Relaxed surfaces of MnCo7 (Fm-3m)

Miller indices refer to the conventional cell with roughly a = 7.1 Å. A slab's termination, or an adsorbate's site, needn't be the most stable one. Unless it was free, the lattice is the bulk crystal's, which may come from another functional.

A (111) slab (14 Co and 2 Mn atoms, net moment 30.3 μB), relaxed in RPBE with the first 8 atoms held:
16
Lattice="5.0653 0 0 -2.5326 4.3866 0 0 0 20.4836" pbc="T T F"
Mn 0 2.924 5.691
Co 1.255 0.724 5.983
Co 3.81 0.724 5.983
Co 2.533 2.938 5.983
Co 0 1.462 7.958
Co 2.533 1.462 7.958
Co -1.266 3.656 7.958
Co 1.266 3.656 7.958
Mn 0 0 10.048
Co 2.533 0.009 10.046
Co 1.274 2.189 10.046
Co 3.792 2.189 10.046
Co 0 2.924 11.997
Co 1.28 0.739 12.077
Co 3.785 0.739 12.077
Co 2.533 2.908 12.077

A (111) slab with H added as an adsorbate (14 Co, 1 H and 2 Mn atoms, net moment 30.8 μB), relaxed in RPBE with the first 8 atoms held:
17
Lattice="5.0653 0 0 -2.5326 4.3866 0 0 0 20.4836" pbc="T T F"
Mn 0 2.924 5.691
Co 1.255 0.724 5.983
Co 3.81 0.724 5.983
Co 2.533 2.938 5.983
Co 0 1.462 7.958
Co 2.533 1.462 7.958
Co -1.266 3.656 7.958
Co 1.266 3.656 7.958
Co 1.288 2.181 10.039
Co 2.543 0 10.055
Co -1.261 2.185 10.055
Mn -2.516 4.377 10.052
Co 0.003 2.923 12.019
Co 1.288 0.722 12.097
Co 3.794 0.734 12.074
Co 2.552 2.911 12.097
H 1.266 2.194 13.041

A (111) slab with H added as an adsorbate (14 Co, 1 H and 2 Mn atoms, net moment 30.6 μB), relaxed in RPBE with the first 8 atoms held:
17
Lattice="5.0653 0 0 -2.5326 4.3866 0 0 0 20.4836" pbc="T T F"
Mn 0 2.924 5.691
Co 1.255 0.724 5.983
Co 3.81 0.724 5.983
Co 2.533 2.938 5.983
Co 0 1.462 7.958
Co 2.533 1.462 7.958
Co -1.266 3.656 7.958
Co 1.266 3.656 7.958
Co 1.274 2.179 10.045
Co 3.792 2.179 10.045
Mn 2.533 4.38 10.046
Co 2.533 0.001 10.072
Co 0 2.921 12.017
Co 1.291 0.72 12.101
Co 3.774 0.72 12.101
Co 2.533 2.897 12.063
H 0 1.468 12.999

A (111) slab with H added as an adsorbate (14 Co, 1 H and 2 Mn atoms, net moment 30.6 μB), relaxed in RPBE with the first 8 atoms held:
17
Lattice="5.0653 0 0 -2.5326 4.3866 0 0 0 20.4836" pbc="T T F"
Co 1.28 0.739 5.927
Co 3.785 0.739 5.927
Co 2.533 2.909 5.927
Co 0 2.924 6
Mn 0 0 7.958
Co 2.533 0 7.958
Co -1.266 2.193 7.958
Co 1.266 2.193 7.958
Co 2.538 1.465 9.986
Co -0.003 1.481 10.055
Co -1.252 3.643 10.055
Co 1.241 3.641 10.08
Co 1.263 0.729 11.986
Co 3.81 0.71 12.041
Co 2.52 2.944 12.041
Mn -0.004 2.922 12.312
H 3.59 2.073 13.082

A (111) slab with N added as an adsorbate (14 Co, 2 Mn and 1 N atoms, net moment 28.1 μB), relaxed in RPBE with the first 8 atoms held:
17
Lattice="5.0653 0 0 -2.5326 4.3866 0 0 0 20.4836" pbc="T T F"
Co 1.28 0.739 5.927
Co 3.785 0.739 5.927
Co 2.533 2.909 5.927
Co 0 2.924 6
Mn 0 0 7.958
Co 2.533 0 7.958
Co -1.266 2.193 7.958
Co 1.266 2.193 7.958
Co 0 1.458 10.048
Co 2.533 1.462 9.987
Co -1.27 3.658 10.048
Co 1.27 3.658 10.048
Co 1.232 0.711 12.071
Co 3.833 0.711 12.071
Co 2.533 2.964 12.071
Mn 0 2.924 12.209
N 2.533 1.462 13.002

A (111) slab with N added as an adsorbate (14 Co, 2 Mn and 1 N atoms, net moment 28.3 μB), relaxed in RPBE with the first 8 atoms held:
17
Lattice="5.0653 0 0 -2.5326 4.3866 0 0 0 20.4836" pbc="T T F"
Co 1.28 0.739 5.927
Co 3.785 0.739 5.927
Co 2.533 2.909 5.927
Co 0 2.924 6
Mn 0 0 7.958
Co 2.533 0 7.958
Co -1.266 2.193 7.958
Co 1.266 2.193 7.958
Co 0 1.476 10.047
Co 2.533 1.451 10.023
Co -1.248 3.658 10.06
Co 1.248 3.658 10.06
Co 2.533 2.936 11.955
Co 1.303 0.731 12.089
Co 3.762 0.731 12.089
Mn 0 2.956 12.203
N 0 1.431 13.093

A (111) slab with N added as an adsorbate (14 Co, 2 Mn and 1 N atoms, net moment 28.5 μB), relaxed in RPBE with the first 8 atoms held:
17
Lattice="5.0653 0 0 -2.5326 4.3866 0 0 0 20.4836" pbc="T T F"
Co 1.28 0.739 5.927
Co 3.785 0.739 5.927
Co 2.533 2.909 5.927
Co 0 2.924 6
Mn 0 0 7.958
Co 2.533 0 7.958
Co -1.266 2.193 7.958
Co 1.266 2.193 7.958
Co 2.533 1.443 10.019
Co -1.251 3.663 10.046
Co 1.251 3.663 10.046
Co 0 1.486 10.066
Co 2.533 2.906 11.929
Co 1.255 0.673 12.118
Co 3.81 0.673 12.118
Mn 0 2.837 12.246
N 0 4.386 13.161

A (111) slab (14 Co and 2 Mn atoms, net moment 30.9 μB), relaxed in RPBE with the first 8 atoms held:
16
Lattice="5.0653 0 0 -2.5326 4.3866 0 0 0 20.4836" pbc="T T F"
Co 1.28 0.739 5.927
Co 3.785 0.739 5.927
Co 2.533 2.909 5.927
Co 0 2.924 6
Mn 0 0 7.958
Co 2.533 0 7.958
Co -1.266 2.193 7.958
Co 1.266 2.193 7.958
Co 2.533 1.462 9.977
Co 0 1.496 10.069
Co -1.237 3.639 10.069
Co 1.237 3.639 10.069
Co 1.258 0.726 12.001
Co 3.808 0.726 12.001
Co 2.533 2.934 12.001
Mn 0 2.924 12.405
